Relaxed structures: amorphous SiO2/HfO2 with an oxide layer of 50% Ba and 50% Na

Each slab has the added oxide between SiO2 below and HfO2 above. Learned potentials melted, quenched and relaxed it. DFT then relaxed only its middle, for up to 12 steps.

A slab (Ba4Hf24Na4O102Si24), relaxed in r2SCAN:
158
Lattice="10.5 0 0 0 10.5 0 0 0 29" pbc="T T F"
O 6.931 1.698 5.188
O 6.355 4.455 5.418
O 7.755 9.486 5.412
O 8.863 3.273 5.537
O 6.727 7.056 5.687
Si 7.271 3.165 5.832
O 9.401 7.14 5.775
Si 6.895 0.259 5.99
O 0.881 2.665 6.025
O 5.298 10.439 5.992
O 4.234 6.1 6.102
Si 8.002 7.991 6.074
Si 5.842 5.8 6.233
O 1.516 6.285 6.241
O 3.029 1.208 6.61
O 3.01 3.944 6.632
Si 10.006 3.238 6.674
Si 2.876 5.554 6.826
Si 10.464 6.344 6.781
Si 2.219 2.569 6.944
O 10.113 4.796 7.12
Si 4.367 0.51 7.195
O 7.133 3.147 7.445
O 7.339 0.576 7.548
O 8.03 8.326 7.659
O 6.109 5.636 7.82
O 9.803 2.257 7.993
O 5.075 1.674 8.098
O 10.271 7.116 8.205
O 4.183 9.731 8.158
Si 6.678 1.872 8.315
O 2.779 5.827 8.426
O 1.797 2.549 8.524
Na 1.48 8.994 8.532
Si 8.895 7.682 8.863
O 5.659 7.918 9.135
Si 0.388 2.043 9.194
Si 6.326 6.48 9.22
O 7.972 6.515 9.463
O 0.149 0.482 9.623
Si 4.348 8.944 9.645
O 7.142 2.093 9.789
O 9.422 8.731 9.939
Si 2.929 6.053 9.993
O 2.851 9.898 10.03
O 3.465 7.565 10.086
O 3.747 4.646 10.245
O 0.26 2.936 10.567
O 6.009 5.63 10.607
Si 9.945 10.003 10.788
O 5.188 9.592 10.93
Ba 8.264 3.985 11
O 1.803 6.005 11.183
Si 4.861 4.767 11.391
Si 2.213 10.312 11.414
O 2.068 1.407 11.595
O 0.786 9.543 11.644
O 8.884 0.06 11.791
Si 1.044 2.588 12.018
O 5.48 3.439 11.991
Si 4.804 9.966 12.442
O 1.945 3.798 12.583
Si 2.359 5.377 12.615
O 4.04 5.49 12.592
O 3.175 9.783 12.618
O 7.485 2.196 12.848
O 5.137 0.975 12.893
O 9.203 5.395 12.877
O 10.467 2.103 13.085
Si 5.931 2.367 13.14
O 5.405 8.918 13.523
Hf 8.881 0.989 13.629
O 2.057 6.06 13.997
Ba 1.546 8.49 14.338
Si 9.298 5.603 14.422
O 5.697 2.933 14.649
O 7.424 10.142 14.69
O 10.012 10.09 14.676
O 9.558 7.181 14.951
Si 6.082 9.261 14.954
O 10.43 4.726 15.229
O 8.549 2.028 15.349
O 7.899 5.103 15.261
O 6.848 7.919 15.546
Hf 8.838 8.929 15.732
Ba 3.487 4.693 15.805
O 2.201 10.417 15.882
O 5.053 9.818 16.025
Hf 7.163 3.182 16.119
Ba 0.228 1.358 16.633
Hf 7.067 6.317 16.761
O 5.912 4.766 16.888
Hf 0.122 5.136 17.125
Hf 3.502 10.296 17.227
O 1.544 6.507 17.283
O 1.504 3.653 17.375
O 9.242 9.661 17.443
O 6.193 2.157 17.576
O 8.958 3.587 17.58
O 8.909 6.588 17.574
O 5.844 7.265 18.031
O 2.804 8.779 18.248
O 2.812 1.397 18.298
O 5.313 10.289 19.012
O 3.044 5.104 19.116
Hf 2.235 6.98 19.131
Hf 2.3 3.22 19.191
O 0.007 5.185 19.275
Hf 5.761 1.692 19.391
Hf 9.108 3.62 19.533
Hf 5.71 8.43 19.516
Hf 9.173 6.726 19.594
Na 5.368 5.12 19.751
O 7.907 5.177 19.774
Na 9.072 10.125 19.765
O 0.491 2.652 20.005
O 0.498 7.753 20.018
Na 2.221 10.248 19.995
O 7.566 2.33 20.062
O 4.206 2.753 20.056
O 7.648 8.105 20.083
O 4.017 7.662 20.159
O 2.289 1.162 21.738
O 5.792 1.163 21.738
O 9.287 1.157 21.735
O 2.283 6.411 21.736
O 5.79 6.413 21.733
O 9.293 6.406 21.734
O 2.29 3.687 21.927
O 5.789 3.689 21.924
O 9.289 3.682 21.93
O 2.289 8.937 21.928
O 5.789 8.939 21.925
O 9.291 8.934 21.927
Hf 0.54 2.569 22.219
Hf 4.039 2.572 22.219
Hf 7.538 2.569 22.22
Hf 0.539 7.817 22.22
Hf 4.038 7.823 22.217
Hf 7.538 7.821 22.215
Hf 2.289 5.155 23.318
Hf 5.789 5.156 23.315
Hf 9.289 5.154 23.319
Hf 2.29 10.404 23.32
Hf 5.79 10.405 23.319
Hf 9.289 10.403 23.319
O 0.537 1.194 23.69
O 4.04 1.197 23.69
O 7.54 1.196 23.694
O 0.54 4.004 23.745
O 4.04 4.006 23.745
O 7.536 4.007 23.745
O 0.536 6.445 23.695
O 4.037 6.447 23.686
O 7.539 6.448 23.686
O 0.54 9.254 23.746
O 4.04 9.255 23.746
O 7.538 9.255 23.742

A slab (Ba4Hf24Na4O102Si24), relaxed in r2SCAN:
158
Lattice="10.5 0 0 0 10.5 0 0 0 29" pbc="T T F"
O 0.493 5.216 5.312
O 2.573 7.153 5.5
O 10.473 7.84 5.755
O 10.097 2.412 5.915
Si 1.056 6.641 5.937
O 5.292 7.533 6.019
O 3.752 9.564 6.052
O 7.954 8.522 6.165
Si 0.107 3.94 6.304
O 7.368 5.939 6.379
Si 3.743 7.962 6.352
O 5.491 1.182 6.518
Si 6.806 7.455 6.635
O 10.063 10.273 6.642
Si 9.496 8.738 6.707
O 2.925 1.389 6.79
Si 4.159 0.345 6.944
Si 9.605 1.288 7.023
O 1.523 3.655 7.008
O 8.011 1.134 7.052
O 6.892 3.44 7.172
O 9.396 4.462 7.241
Si 6.64 1.864 7.449
Si 7.82 4.749 7.405
O 1.114 6.364 7.529
Si 2.595 2.684 7.681
O 3.295 7.754 7.916
O 3.906 3.559 8
O 6.683 7.696 8.247
O 9.544 8.254 8.268
O 10.08 1.79 8.517
O 5.128 5.672 8.468
O 4.412 10.347 8.48
Si 2.109 6.927 8.661
O 7.615 5.301 8.923
O 6.284 1.548 9.014
O 2.072 2.208 9.117
Si 4.027 4.717 9.121
Si 6.416 6.373 9.131
O 2.706 5.645 9.428
O 1.333 7.918 9.643
Si 0.531 2.338 9.684
Si 10.201 7.94 9.718
Si 5.284 0.358 9.75
O 0.19 3.861 10.153
O 9.823 6.472 10.345
O 6.144 9.592 10.293
O 4.475 4.176 10.543
O 9.839 9.225 10.608
O 6.356 6.94 10.652
O 4.516 1.05 10.944
O 0.404 1.308 10.893
Si 10.211 5.088 11.155
Na 3.01 2.618 11.417
Ba 6.513 2.808 11.484
Si 6.145 8.423 11.457
Na 4.011 6.219 11.631
Si 10.476 10.38 11.573
O 8.898 4.507 11.939
O 0.868 5.495 12.219
O 4.827 8.217 12.309
O 7.433 8.804 12.413
O 1.195 9.868 12.425
O 9.207 0.323 12.499
Na 3.482 9.98 12.475
O 1.743 3.195 13.227
Si 7.856 10.172 13.246
O 6.798 0.847 13.282
O 6.691 4.544 13.412
Si 8.279 4.742 13.479
Si 1.78 4.769 13.457
O 3.197 5.473 13.521
Ba 0.236 8.031 14.027
O 8.899 6.057 14.162
Ba 0.331 1.58 14.505
O 8.867 3.561 14.525
O 8.537 9.653 14.66
O 0.935 5.235 14.854
Ba 5.153 6.301 14.933
Na 6.803 2.345 14.977
O 1.496 10.072 15.284
O 2.253 7.377 15.853
Hf 9.26 4.933 16.037
Si 1.51 6.012 16.258
O 7.54 5.667 16.41
O 6.166 8.799 16.38
O 7.148 0.912 16.61
Hf 8.121 9.535 16.671
O 10.485 6.345 16.852
O 10.196 8.896 17.046
Hf 1.711 9.279 16.993
O 2.178 4.805 17.053
O 3.786 9.912 17.311
O 5.178 5.059 17.427
O 10.043 3.731 17.56
Si 5.204 9.165 17.615
O 8.034 7.989 18.086
Hf 6.79 6.287 18.166
O 8.702 0.105 18.271
O 1.598 0.384 18.328
O 4.947 7.704 18.339
O 7.204 3.551 18.391
O 1.689 7.566 18.43
Hf 7.117 1.505 18.518
O 3.209 2.657 18.813
Hf 1.695 4.042 18.834
Hf 10.01 7.408 18.77
O 5.723 10.231 18.767
Hf 4.86 4.036 19.076
O 8.529 5.831 19.108
Hf 3.686 0.562 19.216
Hf 10.269 0.552 19.324
Hf 9.093 3.887 19.352
O 3.173 5.28 19.517
Hf 3.303 7.353 19.551
O 5.486 2.068 19.698
O 0.43 5.461 19.689
O 8.612 1.97 19.767
O 0.572 2.474 19.752
O 0.083 9.119 19.817
O 5.865 5.629 19.852
O 3.206 9.302 19.92
O 4.471 0.43 21.397
O 9.722 0.427 21.393
O 4.472 3.934 21.399
O 9.723 3.929 21.389
O 4.471 7.43 21.4
O 9.72 7.428 21.39
O 1.751 0.427 21.597
O 7.001 0.426 21.583
O 1.753 3.925 21.593
O 7.002 3.927 21.584
O 1.752 7.428 21.595
O 6.998 7.425 21.591
Hf 0.639 2.176 21.878
Hf 5.887 2.176 21.875
Hf 0.639 5.677 21.875
Hf 5.884 5.674 21.882
Hf 0.638 9.176 21.878
Hf 5.886 9.177 21.877
Hf 3.226 0.427 22.985
Hf 8.472 0.424 22.975
Hf 3.224 3.926 22.986
Hf 8.475 3.924 22.974
Hf 3.224 7.427 22.987
Hf 8.475 7.423 22.976
O 9.77 2.179 23.349
O 9.77 5.674 23.346
O 9.771 9.173 23.349
O 2.079 2.177 23.41
O 4.522 2.18 23.351
O 7.328 2.174 23.398
O 2.078 5.677 23.406
O 4.521 5.677 23.361
O 7.329 5.672 23.404
O 2.08 9.177 23.409
O 4.523 9.179 23.355
O 7.33 9.178 23.399

A slab (Ba4Hf24Na4O102Si24), relaxed in r2SCAN:
158
Lattice="10.5 0 0 0 10.5 0 0 0 29" pbc="T T F"
O 1.396 0.926 5.266
O 4.021 1.155 5.307
O 2.792 8.955 5.312
O 6.609 2.054 5.461
O 0.823 3.657 5.571
Si 2.76 0.124 5.726
O 9.337 1.757 5.713
O 4.731 3.863 5.836
O 4.261 6.503 5.763
Si 0.438 2.083 5.956
Si 5.057 2.26 5.994
Si 2.963 7.455 6.143
O 1.676 6.366 6.16
O 9.622 5.495 6.372
Si 7.914 2.068 6.466
Si 0.707 5.04 6.509
Si 5.08 5.308 6.561
O 6.716 5.609 6.573
Si 8.201 5.135 7.143
O 8.079 3.522 7.17
O 2.84 0.066 7.345
O 0.707 1.94 7.538
O 5.08 1.998 7.606
O 3.342 8.028 7.62
O 7.493 1.018 7.657
O 5.368 9.921 7.92
O 1.086 4.467 8.022
O 4.499 5.243 8.09
Si 3.788 9.513 8.113
Si 6.01 0.874 8.336
O 8.447 5.785 8.6
Si 0.792 3.009 8.741
Na 1.308 6.628 9.645
Si 4.513 5.601 9.672
O 9.949 7.824 9.719
O 10.06 2.612 9.757
O 3.71 9.719 9.757
O 5.871 0.896 9.922
O 1.907 2.668 9.897
Si 8.954 6.614 9.895
O 5.174 7.051 9.918
O 2.975 5.378 10.295
O 9.774 5.325 10.529
Si 4.936 10.299 10.709
O 7.674 7.155 10.762
O 5.104 4.698 10.915
Si 0.67 2.206 10.978
Si 6.132 7.468 11.216
O 5.933 9.127 11.224
O 0.853 0.802 11.666
Si 3.621 4.675 11.708
Ba 9.338 9.624 11.698
O 4.365 0.644 11.976
O 8.59 1.403 11.954
Si 9.835 4.607 11.959
O 0.469 3.437 12.074
O 6.232 2.613 12.265
O 3.601 3.152 12.286
O 8.4 4.038 12.455
Si 4.787 2.086 12.698
Si 7.798 2.504 12.711
O 5.868 6.919 12.66
O 10.348 5.832 12.845
O 2.972 5.602 12.862
Na 2.426 10.367 13.094
O 3.01 8.266 13.546
Si 2.69 6.791 13.976
Na 5.225 8.572 14.055
O 9.021 7.448 14.225
O 4.846 1.835 14.257
O 7.843 2.342 14.346
Si 10.169 6.238 14.4
Ba 6.934 5.479 14.627
O 8.23 9.97 14.641
O 1.181 6.798 14.693
Ba 0.416 2.519 14.997
O 9.594 5.026 15.231
O 3.638 6.344 15.249
O 2.292 0.735 15.307
Si 8.341 8.496 15.33
Hf 6.987 0.924 15.544
O 5.39 10.235 15.639
O 6.875 8.047 15.84
O 2.459 3.931 15.856
O 5.164 4.361 16.023
Hf 3.954 1.367 16.076
Si 3.684 4.957 16.111
O 9.474 8.469 16.478
Ba 1.986 8.81 16.71
O 6.002 2.1 16.767
O 7.533 0.122 17.455
Na 9.231 4.255 17.49
O 3.956 0.007 17.645
O 7.221 5.385 17.617
Hf 5.689 9.226 17.594
O 0.4 2.51 17.749
O 3.621 2.558 17.705
O 3.563 5.247 17.731
O 0.647 5.324 17.746
O 0.281 10.222 17.935
Hf 5.946 3.82 17.98
O 4.486 7.77 17.955
Hf 1.933 3.791 18.136
Hf 9.031 9.306 18.24
O 7.73 2.924 18.461
O 7.13 8.292 18.666
O 2.02 7.588 19.091
Hf 0.562 1.131 19.303
Hf 3.799 1.239 19.336
Hf 7.158 1.311 19.344
Hf 7.537 6.4 19.286
Hf 3.698 6.54 19.31
O 9.432 7.687 19.273
Hf 0.44 6.376 19.366
O 5.473 2.502 19.552
O 5.605 10.397 19.616
O 2.107 2.471 19.679
O 5.634 5.422 19.701
O 9.037 0.29 19.772
O 2.163 5.11 19.847
O 9.128 5.221 19.831
O 2.166 10.48 19.837
O 0.363 1.149 21.457
O 3.873 1.149 21.459
O 7.363 1.149 21.46
O 0.368 6.4 21.457
O 3.871 6.398 21.458
O 7.365 6.399 21.458
O 0.368 3.869 21.646
O 3.87 3.868 21.648
O 7.372 3.869 21.65
O 0.363 9.12 21.66
O 3.867 9.119 21.657
O 7.362 9.118 21.659
Hf 2.119 4.983 21.935
Hf 5.62 4.986 21.935
Hf 9.119 4.984 21.936
Hf 2.115 10.231 21.941
Hf 5.615 10.236 21.946
Hf 9.112 10.232 21.943
Hf 0.366 2.396 23.04
Hf 3.867 2.397 23.042
Hf 7.367 2.398 23.044
Hf 0.364 7.643 23.046
Hf 3.866 7.644 23.046
Hf 7.362 7.643 23.047
O 2.115 1.097 23.413
O 5.616 1.101 23.423
O 9.113 1.098 23.416
O 2.115 6.344 23.413
O 5.616 6.346 23.417
O 9.116 6.346 23.415
O 2.116 3.539 23.46
O 5.618 3.543 23.461
O 9.12 3.542 23.466
O 2.115 8.787 23.469
O 5.612 8.79 23.475
O 9.111 8.787 23.471

A slab (Ba4Hf24Na4O102Si24), relaxed in r2SCAN:
158
Lattice="10.5 0 0 0 10.5 0 0 0 29" pbc="T T F"
O 1.267 0.123 5.307
O 0.49 7.967 5.412
O 6.557 0.323 5.502
O 2.345 2.781 5.479
O 9.202 10.196 5.548
O 3.813 0.568 5.619
O 9.549 5.747 5.8
Si 2.338 1.19 5.937
O 5.148 8.707 5.908
Si 0.176 9.542 5.88
O 1.743 5.409 5.965
O 7.135 4.186 6.125
O 4.388 4.452 6.193
Si 0.481 6.482 6.198
O 7.004 6.656 6.221
Si 5.132 10.328 6.165
Si 2.765 4.144 6.335
Si 7.849 10.387 6.433
Si 8.097 5.47 6.501
Si 6.256 7.944 6.84
Si 5.749 4.013 7.016
O 7.51 8.94 7.104
O 1.971 1.234 7.52
O 0.181 9.492 7.494
O 5.652 2.505 7.57
O 7.8 0.941 7.694
O 5.297 0.058 7.79
O 0.517 6.892 7.772
O 2.685 3.723 7.905
O 8.501 5.274 8.076
O 5.387 7.601 8.17
Si 6.307 1.23 8.342
O 5.978 4.854 8.406
Si 0.326 8.301 8.562
Si 2.272 2.344 8.65
Si 5.742 6.318 9.121
O 9.356 8.245 9.187
O 0.932 2.757 9.528
Si 8.401 5.215 9.664
O 7.315 6.644 9.69
O 1.434 8.49 9.705
O 7.034 9.286 9.716
O 3.434 2.092 9.753
O 6.245 1.158 9.957
Si 8.06 8.146 10.057
O 9.781 5.875 10.242
O 4.822 6.249 10.416
O 7.794 4.064 10.488
Na 3.059 4.38 10.757
O 2.42 0.08 10.878
Si 6.508 10.282 10.925
Si 0.548 2.658 11.128
Si 1.459 9.334 11.116
Si 3.217 1.437 11.297
O 9.851 1.652 11.329
O 10.418 9.697 11.438
O 8.305 8.039 11.615
Si 10.352 5.588 11.724
O 7.853 0.251 11.767
O 5.489 9.547 11.835
O 1.962 2.387 11.876
O -0.001 3.995 11.857
O 1.39 6.088 11.91
Si 5.047 5.867 12.042
Si 9.439 0.313 12.165
O 4.752 4.343 12.202
O 4.373 1.507 12.331
O 2.049 8.504 12.354
Ba 6.77 2.784 12.507
O 6.588 6.182 12.506
O 9.279 6.117 12.84
O 3.92 6.787 12.791
Si 7.899 7.124 12.88
Si 2.304 7.023 12.961
O 9.678 0.378 13.708
O 7.622 7.882 14.207
Na 3.196 1.834 14.397
O 1.817 6.871 14.428
Ba 4.86 9.131 14.489
Ba 0.17 4.786 14.991
Na 7.134 5.459 15.019
Ba 10.471 8.689 15
O 8.1 3.39 15.18
O 2.78 10.265 15.246
Na 10.151 1.749 15.321
O 2.079 3.373 15.448
O 9.038 6.314 16.049
O 3.946 8.428 17.028
O 6.531 1.503 17.133
O 3.821 1.739 17.072
Hf 7.748 3.197 17.13
O 3.875 5.201 17.113
O 6.621 8.741 17.138
O 1.255 1.487 17.177
O 9.06 1.481 17.163
O 6.787 5.174 17.185
O 1.302 5.316 17.229
O 1.367 8.605 17.206
O 9.143 8.854 17.194
Hf 2.675 10.423 17.21
Hf 2.631 3.43 17.312
Hf 7.95 7.069 17.444
Hf 2.73 6.881 17.596
Hf 7.877 10.41 17.727
O 9.394 3.703 18.219
Hf 0.008 1.635 18.693
Hf 5.151 1.683 18.681
Hf 5.307 5.111 18.672
Hf 5.22 8.615 18.686
O 4.112 10.358 18.742
Hf 0.075 5.202 18.784
O 9.383 6.861 18.835
Hf 0.051 8.722 18.755
O 4.122 3.437 18.915
O 4.109 6.868 19.043
O 6.642 3.34 19.071
O 1.317 3.384 19.111
O 6.632 6.935 19.136
O 1.345 10.398 19.147
O 9.327 10.426 19.14
O 1.412 6.953 19.213
O 6.584 10.38 19.232
O 0.228 1.651 20.834
O 5.474 1.656 20.84
O 0.22 5.155 20.838
O 5.472 5.15 20.825
O 0.221 8.645 20.84
O 5.475 8.646 20.833
O 2.752 1.649 21.033
O 8.001 1.653 21.028
O 2.746 5.15 21.026
O 7.999 5.153 21.037
O 2.749 8.648 21.028
O 8 8.654 21.041
Hf 1.636 3.4 21.317
Hf 6.885 3.403 21.318
Hf 1.631 6.9 21.322
Hf 6.887 6.902 21.318
Hf 1.637 10.399 21.319
Hf 6.888 10.403 21.323
Hf 4.22 1.65 22.422
Hf 9.472 1.652 22.417
Hf 4.222 5.149 22.41
Hf 9.47 5.152 22.425
Hf 4.221 8.647 22.415
Hf 9.472 8.651 22.427
O 0.265 3.403 22.79
O 3.074 3.401 22.843
O 5.514 3.407 22.79
O 8.323 3.4 22.847
O 0.264 6.902 22.8
O 3.073 6.9 22.842
O 5.513 6.896 22.786
O 0.265 10.402 22.79
O 3.074 10.398 22.846
O 5.514 10.399 22.791
O 8.322 6.903 22.852
O 8.325 10.408 22.851

A slab (Ba4Hf24Na4O102Si24), relaxed in r2SCAN:
158
Lattice="10.5 0 0 0 10.5 0 0 0 29" pbc="T T F"
O 7.506 3.908 5.148
O 5.923 6.235 5.338
O 10.264 2.8 5.425
Si 8.931 3.667 5.934
Si 6.281 4.722 5.909
O 4.933 3.802 5.981
O 3.517 6.931 5.967
O 5.306 8.948 5.98
O 1.143 0.468 6.056
O 2.437 2.69 6.062
O 9.44 5.187 6.244
Si 5.055 7.336 6.203
O 4.754 1.205 6.273
Si 0.943 2.064 6.341
O 1.452 8.335 6.462
Si 3.985 2.627 6.61
O 1.377 5.684 6.787
Si 4.836 10.209 6.938
Si 2.263 7.018 6.97
Si 1.723 9.815 7.04
O 8.547 2.899 7.317
O 6.855 5.044 7.398
O 3.308 9.922 7.365
Si 10.419 5.594 7.465
O 5.298 7.05 7.79
O 0.447 2.175 7.91
O 3.798 2.827 8.215
O 10.167 6.987 8.242
O 5.816 10.239 8.244
Si 6.586 6.3 8.383
O 7.691 7.498 8.448
Si 9.658 3 8.495
O 1.031 9.946 8.462
O 10.247 4.505 8.648
O 2.628 7.058 8.55
Si 9.075 7.446 9.327
Si 3.711 2.54 9.84
O 6.14 5.747 9.842
Si 5.238 10.267 9.795
O 4.307 1.058 9.906
O 9.049 2.476 9.855
Si 3.197 7.777 9.906
O 4.303 8.934 9.928
O 9.647 8.874 9.87
Si 0.691 9.461 9.957
Na 8.443 0.248 10.063
O 4.249 3.949 10.424
O 9.096 6.348 10.448
O 1.783 8.387 10.514
O 2.246 2.34 10.598
O 3.745 6.521 10.745
O 0.543 0.279 10.844
O 6.434 10.299 10.861
Ba 1.415 5.077 11
Si 4.974 5.356 10.958
Si 8.974 2.79 11.527
Si 1.263 1.514 11.666
O 8.477 4.277 11.736
O 0.046 2.574 11.916
O 8.051 1.566 11.95
Si 8.762 5.911 12.028
Si 6.598 0.809 12.341
O 5.342 1.732 12.291
O 5.258 5.314 12.482
O 7.615 6.773 12.61
O 10.226 5.96 12.714
O 1.939 0.867 12.958
O 2.002 4.419 13.159
O 6.925 10.299 13.509
Ba 5.587 8.194 13.731
Ba 4.378 3.236 14.019
Na 6.817 5.525 14.26
Hf 0.591 4.985 14.351
Si 1.854 0.124 14.499
O 9.62 3.707 14.518
O 6.959 3.384 14.604
O 3.169 9.617 14.61
O 0.733 9.46 14.726
O 3.376 6.392 15.36
O 1.626 1.348 15.508
Si 8.268 3.565 15.481
O 7.274 7.799 15.472
O 0.642 6.686 15.582
Ba 8.728 10.048 15.602
Hf 2.159 8.082 15.691
O 1.623 4.344 16.025
O 8.233 5.057 16.281
Si 3.033 5.155 16.436
O 8.55 2.276 16.463
O 4.099 3.969 16.58
Hf 7.529 6.82 17.127
Hf 0.767 1.987 17.373
O 2.951 8.542 17.374
Hf 0.367 5.646 17.517
O 5.694 6.137 17.535
O 10.486 0.094 17.579
O 10.198 3.799 17.724
O 9.515 7.297 17.714
O 2.468 5.905 17.762
O 6.335 8.698 17.987
O 6.402 3.477 18.092
O 2.487 2.072 18.203
Hf 4.459 2.721 18.265
Hf 4.583 7.7 18.363
O 5.092 0.907 18.538
Hf 8.361 2.803 18.528
O 7.862 0.881 18.945
O 10.221 1.908 19.293
O 7.699 6.387 19.289
Na 2.763 10.408 19.258
O 0.383 5.934 19.45
Hf 6.103 5.075 19.513
Hf 6.253 10.102 19.454
Hf 9.696 10.491 19.477
O 4.62 6.437 19.811
Hf 9.457 7.215 19.807
O 4.496 3.703 19.941
O 4.525 9.08 19.924
Na 2.424 6.423 20.002
O 0.41 8.876 19.965
O 8.129 9.051 20.028
O 7.829 3.856 20.096
O 2.607 5.13 21.669
O 6.104 5.134 21.669
O 9.611 5.13 21.673
O 2.608 10.382 21.686
O 6.108 10.386 21.686
O 9.609 10.381 21.687
O 2.608 2.6 21.87
O 6.109 2.605 21.872
O 9.612 2.6 21.868
O 2.607 7.855 21.877
O 6.109 7.859 21.88
O 9.607 7.855 21.877
Hf 7.861 3.717 22.149
Hf 0.86 3.717 22.151
Hf 4.358 3.716 22.151
Hf 0.858 8.969 22.168
Hf 4.358 8.969 22.168
Hf 7.859 8.97 22.17
Hf 2.608 1.132 23.268
Hf 6.11 1.134 23.267
Hf 9.61 1.135 23.267
Hf 2.607 6.376 23.259
Hf 6.107 6.377 23.259
Hf 9.607 6.378 23.26
O 0.861 5.081 23.628
O 4.356 5.08 23.627
O 7.856 5.082 23.622
O 0.861 10.335 23.644
O 4.359 10.335 23.643
O 7.859 10.337 23.645
O 0.858 2.279 23.686
O 4.357 2.278 23.684
O 7.861 2.279 23.682
O 0.856 7.522 23.69
O 4.356 7.521 23.688
O 7.859 7.523 23.692

A slab (Ba4Hf24Na4O102Si24), relaxed in r2SCAN:
158
Lattice="10.5 0 0 0 10.5 0 0 0 29" pbc="T T F"
O 0.204 5.249 5.329
O 2.096 7.242 5.462
O 9.776 2.42 5.584
O 7.091 1.838 5.729
O 10 7.893 5.685
O 7.37 8.236 5.667
O 4.869 7.239 5.798
O 8.949 10.359 5.793
Si 0.604 6.722 5.95
Si 8.625 1.405 6.216
Si 10.411 3.842 6.166
O 4.255 3.054 6.334
Si 3.409 7.758 6.307
Si 8.78 8.806 6.266
O 3.461 9.398 6.331
Si 6.324 7.329 6.52
Si 5.748 2.313 6.617
O 1.421 3.504 6.749
O 7.015 5.874 6.709
O 5.224 0.851 7.138
O 9.135 4.276 7.079
O 2.651 1.291 7.325
Si 2.862 2.906 7.256
Si 3.783 0.12 7.363
O 6.499 3.457 7.489
Si 7.624 4.631 7.533
O 0.657 6.54 7.567
O 3.221 7.095 7.785
O 8.755 1.414 7.859
O 8.639 8.682 7.914
O 6.136 8.044 7.983
Si 1.826 6.92 8.608
O 3.176 3.6 8.714
O 3.758 9.966 8.824
Si 7.291 8.768 8.874
O 7.843 4.937 9.097
O 7.026 10.352 9.121
Si 8.155 1.067 9.294
O 1.637 8.311 9.437
O 1.775 5.631 9.639
O 0.919 2.884 9.755
Si 2.099 4.029 9.839
O 7.383 2.32 9.957
Si 2.624 9.544 9.976
O 9.56 0.794 10.061
O 1.665 0.367 10.274
O 7.555 8.1 10.3
Si 7.609 3.934 10.409
Si 0.474 1.453 10.485
O 9.102 3.939 11.13
O 2.819 3.929 11.286
O 3.433 9.13 11.261
O 6.438 4.271 11.398
Ba 5.016 0.708 11.746
Na 5.12 7.62 11.92
Si 7.892 8.56 11.919
O 0.211 1.932 12.034
O 9.345 9.214 12.145
O 6.712 9.613 12.279
Si 9.909 3.347 12.399
Ba 0.493 7.452 12.517
O 0.639 4.424 12.696
Si 2.25 4.166 12.788
O 7.694 7.199 12.77
O 2.778 5.55 13.401
O 2.667 2.805 13.557
O 9.04 3.159 13.694
Ba 6.915 4.958 13.788
O 2.738 8.06 14.101
O 4.601 10.1 14.072
O 2.064 0.24 14.236
O 4.992 6.691 14.217
Na 6.304 8.521 14.376
Ba 9.322 0.582 14.514
Si 3.446 6.596 14.521
Si 3.207 9.569 14.623
Si 2.24 1.795 14.783
O 10.301 7.691 14.884
O 0.925 2.267 15.576
Na 10.041 4.091 15.584
Na 5.402 1.003 15.676
O 7.405 2.137 15.8
O 8.25 6.154 15.838
Si 9.046 7.604 15.809
O 8.065 8.945 15.798
O 3.375 1.935 15.928
O 2.999 6.04 15.978
O 3.242 9.416 16.234
O 9.327 7.654 17.477
O 8.9 0.604 17.592
Hf 2.138 2.313 17.555
O 8.912 3.983 17.586
O 1.042 4.166 17.56
O 6.391 4.242 17.629
O 6.341 0.352 17.651
O 1.052 0.492 17.654
Hf 7.633 2.308 17.654
Hf 7.829 5.742 17.832
O 6.658 7.547 17.754
Hf 2.426 5.669 17.851
O 1.589 7.598 17.892
Hf 7.836 9.365 17.869
Hf 2.434 9.527 18.011
O 3.482 3.757 18.224
O 3.44 0.945 18.482
O 4.087 6.08 18.924
O 4.088 9.067 19.067
Hf 5.168 0.419 19.236
Hf 10.233 0.619 19.219
Hf 10.263 4.014 19.205
Hf 5.168 4.204 19.171
Hf 0.01 7.577 19.209
O 9.234 5.867 19.307
Hf 5.388 7.557 19.27
O 9.223 9.277 19.377
O 6.106 2.32 19.506
O 9.095 2.316 19.459
O 1.171 2.351 19.568
O 1.25 5.762 19.676
O 6.526 5.782 19.711
O 6.555 9.321 19.714
O 1.218 9.361 19.736
O 0.062 0.563 21.343
O 5.31 0.562 21.344
O 0.061 4.062 21.34
O 5.31 4.063 21.346
O 0.06 7.568 21.342
O 5.311 7.561 21.342
O 2.589 0.567 21.537
O 7.839 0.56 21.543
O 2.589 4.066 21.539
O 7.837 4.059 21.539
O 2.588 7.568 21.535
O 7.838 7.564 21.541
Hf 1.475 2.316 21.826
Hf 6.723 2.309 21.829
Hf 1.475 5.817 21.823
Hf 6.724 5.811 21.828
Hf 1.472 9.317 21.824
Hf 6.724 9.312 21.829
Hf 4.058 0.563 22.929
Hf 9.312 0.561 22.931
Hf 4.061 4.064 22.93
Hf 9.311 4.061 22.926
Hf 4.058 7.565 22.926
Hf 9.311 7.564 22.929
O 0.106 2.315 23.299
O 5.355 2.312 23.303
O 0.107 5.816 23.296
O 2.914 5.817 23.35
O 5.357 5.816 23.302
O 0.102 9.317 23.298
O 5.349 9.312 23.296
O 2.913 2.316 23.355
O 8.164 2.312 23.356
O 8.166 5.811 23.351
O 2.908 9.316 23.354
O 8.16 9.313 23.361
